Relaxed crystal structures

Zn3GeAs2S2 (P-4m2), relaxed in r2SCAN:
{"group": "P-4m2", "cell": {"a": 3.912, "c": 10.998}, "sites": [["Ge", "1a", 0, 0, 0], ["As", "2g", 0, 0.5, 0.1331], ["Zn", "2f", 0.5, 0.5, 0.261], ["S", "2g", 0, 0.5, 0.6188], ["Zn", "1d", 0, 0, 0.5]]}

Cd3GeAs2S2 (P-4m2), relaxed in r2SCAN:
{"group": "P-4m2", "cell": {"a": 4.09, "c": 12.145}, "sites": [["Ge", "1a", 0, 0, 0], ["As", "2g", 0, 0.5, 0.117], ["Cd", "2f", 0.5, 0.5, 0.2512], ["S", "2g", 0, 0.5, 0.624], ["Cd", "1d", 0, 0, 0.5]]}

Ag2HgGeS4 (I-42m), relaxed in r2SCAN:
{"group": "I-42m", "cell": {"a": 5.626, "c": 11.705}, "sites": [["Hg", "2a", 0, 0, 0], ["Ge", "2b", 0, 0, 0.5], ["Ag", "4d", 0, 0.5, 0.25], ["S", "8i", 0.2766, 0.2766, 0.1163]]}

Ga4SnGeS2 (I-4), relaxed in r2SCAN:
{"group": "I-4", "cell": {"a": 5.71, "c": 11.566}, "sites": [["Ge", "2a", 0, 0, 0], ["Sn", "2c", 0, 0.5, 0.25], ["S", "2b", 0, 0, 0.5], ["S", "2d", 0, 0.5, 0.75], ["Ga", "8g", 0.2568, 0.2382, 0.1209]]}

InGa3Ge2S2 (C2), relaxed in r2SCAN:
{"group": "C2", "cell": {"a": 12.9, "b": 5.667, "c": 5.715, "beta": 116.3}, "sites": [["In", "2a", 0, 0.244, 0], ["Ga", "2b", 0, 0.7569, 0.5], ["Ga", "4c", 0.7506, 0.2497, 0.2576], ["Ge", "4c", 0.8701, 0.9871, 0.6075], ["S", "4c", 0.8686, 0.5136, 0.1315]]}

Ga2GeS (P-4m2), relaxed in r2SCAN:
{"group": "P-4m2", "cell": {"a": 4.068, "c": 5.372}, "sites": [["Ge", "1a", 0, 0, 0], ["S", "1c", 0.5, 0.5, 0.5], ["Ga", "2g", 0, 0.5, 0.2347]]}

InGa3Ge2S2 (P2221), relaxed in r2SCAN:
{"group": "P222_1", "cell": {"a": 5.667, "b": 5.709, "c": 11.598}, "sites": [["In", "2a", 0.9984, 0, 0], ["Ga", "2b", 0.5132, 0.5, 0], ["Ga", "2c", 0, 0.4951, 0.25], ["Ga", "2d", 0.5, 0.0083, 0.25], ["Ge", "4e", 0.7435, 0.7398, 0.8701], ["S", "4e", 0.2645, 0.258, 0.8687]]}

InGa3Ge2S2 (Pc), relaxed in r2SCAN:
{"group": "Pn", "cell": {"a": 6.642, "b": 7.04, "c": 8.005, "beta": 90.04}, "sites": [["In", "2a", 0.375, 0.8382, 0.125], ["Ga", "2a", 0.3792, 0.3386, 0.3883], ["Ga", "2a", 0.3838, 0.8215, 0.6363], ["Ga", "2a", 0.3849, 0.3313, 0.876], ["Ge", "2a", 0.9839, 0.8492, 0.1305], ["Ge", "2a", 0.0149, 0.35, 0.3724], ["S", "2a", 0.0135, 0.8065, 0.6344], ["S", "2a", 0.0145, 0.3385, 0.8921]]}
